Relaxed surfaces of GaAl3As4 (R3m)

Miller indices refer to the conventional cell with roughly a = 4.0 Å, c = 39.3 Å. A slab's termination, or an adsorbate's site, needn't be the most stable one. Unless it was free, the lattice is the bulk crystal's, which may come from another functional.

A (11-20) slab (18 Al, 24 As and 6 Ga atoms), relaxed in r2SCAN:
48
Lattice="6.9514 0 0 2.3171 13.1057 0 0 0 23.9734" pbc="T T F"
As 6.9 2.488 6.743
As 4.586 9.047 6.746
As 6.893 12.335 6.746
As 2.267 5.766 6.753
Ga 6.694 0.179 7.431
Al 2.053 3.458 7.442
Al 4.368 6.742 7.44
Al 6.689 10.02 7.439
Al 5.886 3.206 8.869
Al 1.249 6.49 8.873
Al 3.57 9.764 8.869
Ga 5.878 13.04 8.887
As 3.565 2.395 9.002
As 5.88 5.67 8.996
As 8.199 8.953 9
As 3.561 12.221 9.004
As 7.016 2.418 10.939
As 2.38 5.688 10.941
As 4.7 8.965 10.938
As 7.014 12.237 10.949
Al 2.394 3.219 11.022
Al 4.71 6.497 11.02
Al 7.028 9.772 11.026
Ga 2.387 13.06 11.023
Al 3.552 9.772 12.948
As 3.54 2.418 13.034
Al 5.87 3.219 12.952
As 5.856 5.688 13.032
Al 1.234 6.497 12.953
As 8.175 8.965 13.035
As 3.538 12.237 13.025
Ga 5.862 13.06 12.95
As 7.041 2.395 14.972
As 2.405 5.67 14.977
As 4.723 8.953 14.973
As 7.037 12.221 14.969
Al 2.41 3.206 15.104
Al 4.725 6.49 15.101
Al 7.046 9.764 15.104
Ga 2.402 13.04 15.086
Ga 3.218 0.179 16.542
Al 5.528 3.458 16.531
Al 7.844 6.742 16.534
Al 3.213 10.02 16.535
As 3.424 2.488 17.231
As 5.742 5.766 17.221
As 8.062 9.047 17.227
As 3.417 12.335 17.227

A (1 0 -1 16) slab (18 Al, 24 As and 6 Ga atoms), relaxed in r2SCAN with the first 16 atoms held:
48
Lattice="4.0134 0 0 0 22.702 0 0 0 23.9808" pbc="T T F"
As 0 1.419 10.987
Ga 2.007 2.841 10.983
As 0 7.096 10.984
Al 2.007 8.51 10.991
As 0 12.769 10.988
Al 2.007 14.189 10.987
As 0 18.447 10.985
Al 2.007 19.864 10.987
Al 0 0 12.993
As 2.007 4.257 12.994
Ga 0 5.679 12.989
As 2.007 9.934 12.991
Al 0 11.348 12.998
As 2.007 15.607 12.995
Al 0 17.027 12.994
As 2.007 21.285 12.992
As 0 1.27 6.758
As 0 6.946 6.78
As 0 12.62 6.774
As 0 18.3 6.773
Al 2.007 2.442 7.424
Al 2.007 8.11 7.444
Al 2.007 13.783 7.44
Ga 2.007 19.478 7.44
Ga 0 0.053 8.905
Al 0 5.712 8.914
Al 0 11.393 8.909
Al 0 17.068 8.914
As 2.007 4.291 8.983
As 2.007 9.967 8.993
As 2.007 15.642 8.986
As 2.007 21.325 8.998
As 0 1.46 14.986
As 0 7.134 14.99
As 0 12.805 14.987
As 0 18.483 14.991
Al 2.007 2.884 15.069
Ga 2.007 8.559 15.058
Al 2.007 14.231 15.08
Al 2.007 19.91 15.073
Al 0 5.281 16.538
Al 0 16.628 16.543
Al 0 22.307 16.539
Ga 0 10.96 16.555
As 2.007 4.117 17.199
As 2.007 9.772 17.217
As 2.007 15.466 17.21
As 2.007 21.144 17.204

A (11-23) slab (18 Al, 24 As and 6 Ga atoms), relaxed in r2SCAN with the first 18 atoms held:
48
Lattice="6.9514 0 0 -1.1586 13.2584 0 0 0 25.7167" pbc="T T F"
As 3.476 11.841 10.812
Ga 5.793 12.656 10.937
As 0 1.824 11.309
Al 2.317 2.626 11.431
As 2.317 5.058 11.804
Al 4.634 5.869 11.928
As 4.634 8.301 12.3
Al 0 9.108 12.424
As 0 11.537 12.796
Ga 2.317 12.352 12.921
As 3.476 1.521 13.292
Al 5.793 2.322 13.415
As 5.793 4.755 13.788
Al 1.159 5.565 13.912
As 1.159 7.997 14.284
Al 3.476 8.805 14.408
As 3.476 11.233 14.78
Ga 5.793 12.048 14.904
As 6.726 2.49 7.178
As 2.145 5.754 7.635
Ga 6.2 0.163 7.804
Al 1.902 3.359 7.945
As 4.45 9.003 8.103
Al 4.262 6.606 8.433
As 0.075 12.156 8.694
Ga 2.599 12.996 8.834
Al -0.368 9.766 8.883
As 3.467 2.137 9.321
Al 5.79 2.966 9.397
As 5.81 5.38 9.824
Al 1.194 6.163 9.876
As 1.189 8.598 10.307
Al 3.53 9.415 10.373
As 0.05 1.232 15.281
Al 2.397 1.968 15.494
As 2.366 4.438 15.765
Al 4.69 5.22 15.961
As 4.748 7.633 16.159
Al 0.036 8.62 16.441
Al 5.565 2.15 17.018
As -0.328 10.991 16.992
Ga 2.99 12.075 17.024
As 3.458 1.071 17.541
Al 0.945 5.447 17.455
Al 3.366 8.668 17.814
As 5.784 4.349 17.986
As 1.213 7.667 18.417
As 4.528 10.789 18.466

A (11-26) slab (18 Al, 24 As and 6 Ga atoms), relaxed in r2SCAN with the first 20 atoms held:
48
Lattice="6.9514 0 0 2.3171 13.7064 0 0 0 25.6901" pbc="T T F"
As 4.634 6.266 10.807
As 5.793 13.121 10.808
Al 5.793 0.19 11.045
Al 6.951 7.048 11.047
As 5.793 2.543 11.766
As 6.951 9.397 11.766
Al 1.159 3.327 12.006
Ga 2.317 10.185 12.008
As 1.159 5.679 12.726
As 2.317 12.533 12.727
Al 3.476 6.46 12.965
Al 4.634 13.308 12.964
As 2.317 1.955 13.685
As 3.476 8.81 13.685
Al 4.634 2.739 13.925
Ga 5.793 9.598 13.926
As 4.634 5.091 14.645
As 5.793 11.946 14.645
Al 6.951 5.873 14.884
Al 8.11 12.721 14.883
As 4.879 6.747 7.026
As 5.501 4.359 7.627
As 6.773 10.635 7.724
Al 6.666 8.205 7.775
Al 7.671 4.599 8.602
Ga 1.952 11.347 8.632
As 6.691 0.067 8.706
As 1.337 6.885 8.928
Al 3.673 7.565 9.037
Al 1.872 0.708 9.56
As 2.287 3.111 9.751
As 3.519 9.922 9.802
Al 4.681 3.968 9.989
Ga 5.821 10.763 10.025
As 5.867 1.416 15.54
As 6.966 8.222 15.574
Al 1.247 2.262 15.927
Ga 2.349 8.954 15.902
Al 3.082 5.646 16.433
As 2.356 11.313 16.517
As 0.984 4.566 16.723
Al 4.609 12.234 16.93
Al 4.421 0.628 17.322
Ga 5.43 8.744 17.384
As 2.112 0.869 17.736
As 3.322 7.648 17.749
Al 7.459 11.936 17.923
As 5.566 10.729 18.707
